Relaxed structures: I41md NbP(101) on Imma BaPbO3(001)

5 cells of NbP(101) on 2 of BaPbO3(001), with [15-1] along [110]; the film is strained by +2.1% and +1.5% in the plane and −1.3% along its normal. The learned potential PET-MAD placed the film on the substrate, for up to three pairs of terminations. DFT then relaxed up to 6 Å on each side of the interface, with the rest of the substrate held and the rest of the film rigid, and the same atoms of each slab alone.

The interface (32 Ba, 40 Nb, 96 O, 40 P and 32 Pb atoms), relaxed in r2SCAN+rVV10:
240
Lattice="6.0281 8.5071 0 -6.0281 8.5071 0 0 0 50.4" pbc="T T F"
O -1.199 4.186 6.758
O -1.202 8.565 6.755
O 4.826 8.565 6.755
O -1.199 12.693 6.758
O -3.434 6.374 7.43
O 2.594 6.374 7.43
Ba -0.009 2.122 7.793
Ba -0.065 6.376 7.759
Ba -0.009 10.629 7.793
Ba -0.065 14.883 7.759
Pb -2.905 4.3 7.873
Pb -2.906 8.456 7.873
Pb 3.123 8.456 7.873
Pb -2.905 12.807 7.873
O -3.303 10.631 8.018
O 2.725 10.631 8.018
O 1.393 4.437 9.159
O -4.635 8.315 9.154
O 1.394 8.315 9.154
O 1.393 12.944 9.159
O -1.678 4.567 9.617
O -1.678 8.187 9.617
O 4.35 8.187 9.617
O -1.679 13.075 9.617
O -0.055 2.124 10.46
O -0.055 10.631 10.46
Pb -0.004 4.249 10.902
Ba -3.1 6.376 10.928
Ba 2.928 6.376 10.928
Pb -0.004 8.509 10.901
Pb 6.024 8.509 10.901
Ba -3.013 10.632 10.893
Ba 3.015 10.632 10.893
Pb -0.004 12.756 10.902
O 0.153 6.38 11.268
O 0.153 14.887 11.268
O -1.507 3.943 12.436
O 1.507 3.943 12.436
O -4.521 8.818 12.436
O -1.507 8.818 12.436
O 1.507 8.818 12.436
O 4.521 8.818 12.436
O -1.507 12.45 12.436
O 1.507 12.45 12.436
O -3.014 6.38 13.557
O 3.014 6.38 13.557
Ba 0 2.127 13.936
Ba 0 10.634 13.936
Pb -3.014 4.253 13.963
Pb 3.014 4.254 13.963
Ba 0 6.38 13.99
Pb -3.014 8.507 13.963
Pb 3.014 8.507 13.963
Ba 0 14.887 13.99
O -3.014 10.634 14.37
O 3.014 10.634 14.37
O -1.507 4.564 15.491
O 1.507 4.564 15.491
O -4.521 8.196 15.491
O -1.507 8.196 15.491
O 1.507 8.196 15.491
O 4.521 8.196 15.491
O -1.507 13.072 15.491
O 1.507 13.072 15.491
O 0 2.127 16.612
O 0 10.634 16.612
Pb 0 0 17.018
Pb 0 4.253 17.018
Ba -3.014 6.38 16.991
Ba 3.014 6.38 16.991
Pb 0 8.507 17.018
Ba -3.014 10.634 17.045
Ba 3.014 10.634 17.045
Pb 0 12.761 17.018
O 0 6.38 17.425
O 0 14.887 17.425
O -1.507 3.943 18.546
O 1.507 3.943 18.546
O -4.521 8.818 18.546
O -1.507 8.818 18.546
O 1.507 8.818 18.546
O 4.521 8.818 18.546
O -1.507 12.45 18.546
O 1.507 12.45 18.546
O -3.014 6.38 19.667
O 3.014 6.38 19.667
Ba 0 2.127 20.046
Ba 0 10.634 20.046
Pb -3.014 4.253 20.073
Pb 3.014 4.253 20.073
Ba 0 6.38 20.101
Pb -3.014 8.507 20.073
Pb 3.014 8.507 20.073
Ba 0 14.887 20.101
O -3.014 10.634 20.48
O 3.014 10.634 20.48
O -1.507 4.564 21.601
O 1.507 4.564 21.601
O -4.521 8.196 21.601
O -1.507 8.196 21.601
O 1.507 8.196 21.601
O 4.521 8.196 21.601
O -1.507 13.072 21.601
O 1.507 13.072 21.601
O 0 2.127 22.722
O 0 10.634 22.722
Pb 0 0 23.129
Pb 0 4.253 23.129
Ba -3.014 6.38 23.102
Ba 3.014 6.38 23.102
Pb 0 8.507 23.129
Pb 0 12.761 23.129
Ba -3.014 10.634 23.156
Ba 3.014 10.634 23.156
O 0 6.38 23.535
O 0 14.887 23.535
O -1.507 3.943 24.656
O 1.507 3.943 24.656
O -4.521 8.818 24.656
O -1.507 8.818 24.656
O 1.507 8.818 24.656
O 4.521 8.818 24.656
O -1.507 12.45 24.656
O 1.507 12.45 24.656
O -2.892 6.38 25.938
O 3.144 6.388 25.948
Ba 0.006 2.128 26.033
Ba -0.029 6.419 26.105
Ba -0.004 10.637 26.091
Ba -0.027 14.86 26.107
Pb 2.988 4.243 26.169
Pb -3.038 8.525 26.17
Pb 3.034 8.528 26.182
Pb 3.028 12.736 26.162
O -3.075 10.636 26.563
O 3.079 10.629 26.578
O 1.479 4.747 27.724
O -4.553 8.032 27.709
O 1.515 8.423 27.802
O 1.508 12.832 27.762
O -1.583 4.52 27.857
O -1.577 8.48 27.9
O -1.602 12.791 27.892
O 4.45 8.231 27.953
O 0.35 2.146 28.597
Ba -3.048 6.364 29.024
Ba 2.971 6.379 29.079
Ba 2.831 10.628 29.127
Ba -2.941 10.678 29.152
Pb 0.075 0.137 29.291
Pb 0.02 4.148 29.253
Pb -0.019 8.388 29.395
Pb -0.014 12.937 29.367
O 0.205 10.688 29.901
O 1.8 2.957 31.396
O -4.279 6.66 31.39
O 1.634 5.804 31.543
O 1.726 9.026 31.507
O 1.676 12.371 31.503
P -1.483 9.023 31.815
P -1.562 12.487 31.827
P -1.48 2.329 31.877
P -1.483 5.692 31.869
P 4.497 7.253 31.892
Nb 0.454 10.72 32.164
Nb 0.508 4.09 32.308
O -4.074 9.071 32.326
Nb 0.474 14.045 32.322
Nb 0.436 7.351 32.363
Nb 0.043 0.53 32.472
Nb -3.003 7.343 32.987
Nb -3.002 10.784 33.008
Nb 3.011 9.055 33.141
Nb 3.035 12.458 33.113
Nb 3.025 5.653 33.151
P 0.703 2.366 34.218
P 0.715 9.087 34.208
P 0.723 12.385 34.212
P 0.707 15.743 34.23
P 0.733 5.692 34.264
P -2.508 5.657 34.944
P 3.534 7.352 34.985
P -2.498 9.058 34.951
P 3.531 10.767 34.969
P -2.505 12.446 34.956
Nb -0.662 3.981 35.516
Nb -0.666 7.366 35.505
Nb 5.408 9.056 35.465
Nb -0.673 10.751 35.506
Nb -0.657 14.12 35.513
Nb 2.162 5.652 36.314
Nb -3.877 7.357 36.283
Nb 2.152 9.06 36.3
Nb -3.882 10.749 36.281
Nb 2.154 12.457 36.297
P -0.18 2.25 37.344
P -0.18 5.653 37.344
P -0.18 9.056 37.344
P -0.18 12.459 37.344
P -0.18 15.861 37.344
P 2.597 3.95 38.157
P -3.432 5.651 38.157
P 2.597 7.353 38.157
P -3.431 9.054 38.157
P 2.597 10.755 38.157
Nb -1.587 3.952 38.641
Nb -1.587 7.355 38.641
Nb 4.441 9.056 38.641
Nb -1.587 10.758 38.641
Nb -1.587 14.161 38.641
Nb 1.214 2.248 39.467
Nb 1.214 5.651 39.467
Nb -4.814 7.353 39.467
Nb 1.214 9.054 39.467
Nb 1.214 12.457 39.467
P -1.141 2.251 40.456
P -1.141 5.653 40.456
P 4.887 7.355 40.456
P -1.141 9.056 40.456
P -1.141 12.459 40.456
P 1.661 3.95 41.374
P 1.661 7.353 41.374
P -4.367 9.054 41.374
P 1.661 10.755 41.374
P 1.661 14.158 41.374
Nb -2.471 3.953 41.838
Nb 3.557 5.654 41.838
Nb -2.471 7.356 41.838
Nb 3.557 9.057 41.838
Nb -2.471 10.759 41.838
Nb 0.17 2.247 42.465
Nb 0.17 5.65 42.465
Nb 0.17 9.053 42.465
Nb 0.17 12.456 42.465
Nb 0.17 15.858 42.465
P -1.91 5.655 43.654
P 4.118 7.356 43.654
P -1.91 9.058 43.654
P 4.118 10.759 43.654
P -1.91 12.461 43.654

The strained slab of I41md NbP(101) alone (40 Nb and 40 P atoms), relaxed in r2SCAN+rVV10:
80
Lattice="6.0281 8.5071 0 -6.0281 8.5071 0 0 0 25.6" pbc="T T F"
P -1.544 2.251 6.939
P -1.544 5.654 6.939
P 4.484 7.355 6.939
P -1.544 9.057 6.939
P -1.544 12.46 6.939
Nb 0.194 0.549 7.43
Nb 0.194 3.952 7.43
Nb 0.194 7.355 7.43
Nb 0.194 10.758 7.43
Nb 0.194 14.161 7.43
Nb 3.115 5.654 8.174
Nb -2.912 7.355 8.175
Nb 3.116 9.056 8.174
Nb -2.912 10.758 8.174
Nb 3.116 12.459 8.175
P 0.773 2.251 9.163
P 0.773 5.654 9.163
P 0.773 9.056 9.163
P 0.773 12.459 9.163
P 0.773 15.862 9.163
P -2.491 5.653 10.014
P 3.537 7.355 10.014
P -2.491 9.056 10.014
P 3.537 10.758 10.014
P -2.491 12.459 10.014
Nb -0.633 3.952 10.483
Nb -0.633 7.355 10.483
Nb 5.395 9.056 10.483
Nb -0.633 10.758 10.483
Nb -0.633 14.161 10.483
Nb 2.131 5.653 11.295
Nb -3.897 7.354 11.295
Nb 2.131 9.056 11.295
Nb -3.897 10.757 11.295
Nb 2.131 12.459 11.295
P -0.189 2.251 12.343
P -0.189 5.654 12.343
P -0.189 9.056 12.343
P -0.189 12.459 12.343
P -0.189 15.862 12.343
P 2.588 3.95 13.156
P -3.44 5.652 13.156
P 2.588 7.353 13.156
P -3.44 9.055 13.156
P 2.588 10.756 13.156
Nb -1.595 3.953 13.64
Nb -1.596 7.356 13.64
Nb 4.433 9.057 13.64
Nb -1.595 10.758 13.64
Nb -1.596 14.161 13.64
Nb 1.206 2.249 14.465
Nb 1.206 5.652 14.465
Nb -4.822 7.353 14.465
Nb 1.206 9.055 14.465
Nb 1.206 12.458 14.465
P -1.149 2.251 15.454
P -1.149 5.654 15.454
P 4.879 7.355 15.454
P -1.149 9.057 15.454
P -1.149 12.46 15.454
P 1.653 3.95 16.373
P 1.653 7.353 16.373
P -4.375 9.055 16.373
P 1.653 10.756 16.373
P 1.653 14.159 16.373
Nb -2.479 3.954 16.837
Nb 3.549 5.655 16.837
Nb -2.48 7.357 16.837
Nb 3.549 9.058 16.837
Nb -2.479 10.759 16.837
Nb 0.161 2.248 17.463
Nb 0.161 5.651 17.463
Nb 0.161 9.053 17.463
Nb 0.161 12.456 17.463
Nb 0.161 15.859 17.463
P -1.918 5.656 18.653
P 4.11 7.357 18.653
P -1.918 9.059 18.653
P 4.11 10.76 18.653
P -1.918 12.461 18.653
